Relaxed surfaces of HgIn2Te2 (P21/m)

Miller indices refer to the conventional cell with roughly a = 6.2 Å, b = 4.3 Å, c = 11.9 Å, beta = 94.2°. A slab's termination, or an adsorbate's site, needn't be the most stable one. Unless it was free, the lattice is the bulk crystal's, which may come from another functional.

A (001) slab (2 Hg, 4 In and 4 Te atoms), relaxed in r2SCAN+rVV10:
10
Lattice="4.2512 0 0 0 6.1592 0 0 0 24.9494" pbc="T T F"
Hg 1.063 1.976 7.205
Te 3.188 5.04 8.95
In 3.188 1.958 9.373
In 1.063 5.039 11.011
Te 1.063 1.961 11.471
Te 3.188 5.04 13.478
In 3.188 1.962 13.939
In 1.063 5.043 15.576
Te 1.063 1.962 15.999
Hg 3.188 5.025 17.745

A (001) slab (4 Hg, 8 In and 8 Te atoms), relaxed in r2SCAN+rVV10 with the first 4 atoms held:
20
Lattice="7.4839 0 0 2.6541 6.9975 0 0 0 23.6593" pbc="T T F"
Hg 5.892 0.193 11.378
Hg 3.477 3.691 11.378
Hg 6.661 3.306 12.281
Hg 4.246 6.805 12.281
In 6.211 5.553 7.025
Te 6.362 0.529 7.104
Te 3.394 3.623 7.104
In 1.141 2.064 7.978
In 4.891 2.091 9.197
In 2.486 5.584 9.176
Te 2.502 0.116 9.481
Te 7.293 4.024 9.49
Te 2.565 3.383 14.177
Te 7.915 6.472 14.168
In 7.662 1.407 14.463
In 5.237 4.912 14.482
In 3.927 1.435 15.68
Te 6.189 2.969 16.555
In 8.993 4.941 16.633
Te 4.329 6.873 16.554

A (012) slab (8 Hg, 16 In and 16 Te atoms), relaxed in r2SCAN+rVV10 with the first 18 atoms held:
40
Lattice="6.1592 0 0 -0.842 14.3121 0 0 0 26.8457" pbc="T T F"
Te 1.125 9.192 11.118
In 4.198 9.185 11.113
Te 4.193 6.144 11.51
In 1.103 6.254 11.59
In 4.214 3.007 11.836
Te 1.124 3.117 11.916
In 1.119 0.076 12.313
Te 4.192 0.069 12.308
Hg 0.359 11.519 12.836
Hg 4.116 9.529 14.009
Te 1.125 6.666 14.538
In 4.198 6.66 14.533
Te 4.193 3.619 14.929
In 1.103 3.728 15.01
In 4.214 0.482 15.255
Te 1.124 0.591 15.336
In 0.277 11.862 15.733
Te 3.35 11.856 15.728
Te 1.007 11.668 7.431
In 4.127 11.635 7.722
Te 4.141 8.674 7.937
In 1.059 8.876 8.238
Te 1.106 5.808 8.336
Te 4.215 2.84 8.589
In 4.183 5.787 8.572
Hg 3.624 14.281 8.71
In 1.135 2.786 8.929
Hg 0.564 14.108 9.311
Hg 4.217 11.997 10.708
Hg 0.259 9.051 16.138
Hg 3.912 6.94 17.534
In 4.182 3.95 17.917
Hg 0.851 6.767 18.136
In 1.134 0.948 18.274
Te 1.102 3.895 18.256
Te 4.211 0.927 18.51
In 3.416 12.171 18.608
Te 0.334 12.374 18.908
In 0.349 9.413 19.124
Te 3.468 9.379 19.414

A (10-1) slab (6 Hg, 12 In and 12 Te atoms), relaxed in r2SCAN+rVV10:
30
Lattice="4.2512 0 0 0 12.6814 0 0 0 31.0886" pbc="T T F"
Te 1.063 4.685 6.9
In 3.188 6.181 8.177
Te 1.063 8.311 8.88
In 1.063 3.21 9.421
Hg 3.188 1.237 9.612
In 3.188 10.083 10.077
Hg 1.063 12.04 10.346
Te 3.188 4.913 10.885
In 1.063 7.008 11.774
Te 1.063 1.483 12.731
Te 3.188 8.855 12.715
In 3.188 3.294 13.665
Te 1.063 5.428 14.531
Hg 3.188 11.018 14.815
In 1.063 0.21 15.42
In 3.188 7.306 15.669
Hg 1.063 9.18 16.273
Te 3.188 2.089 16.558
In 1.063 4.222 17.424
Te 3.188 6.033 18.358
Te 1.063 11.343 18.374
In 3.188 0.508 19.315
Te 1.063 2.604 20.204
Hg 3.188 8.158 20.743
In 1.063 10.115 21.012
Hg 1.063 6.279 21.477
In 3.188 4.307 21.668
Te 3.188 11.887 22.209
In 1.063 1.335 22.912
Te 3.188 2.831 24.189
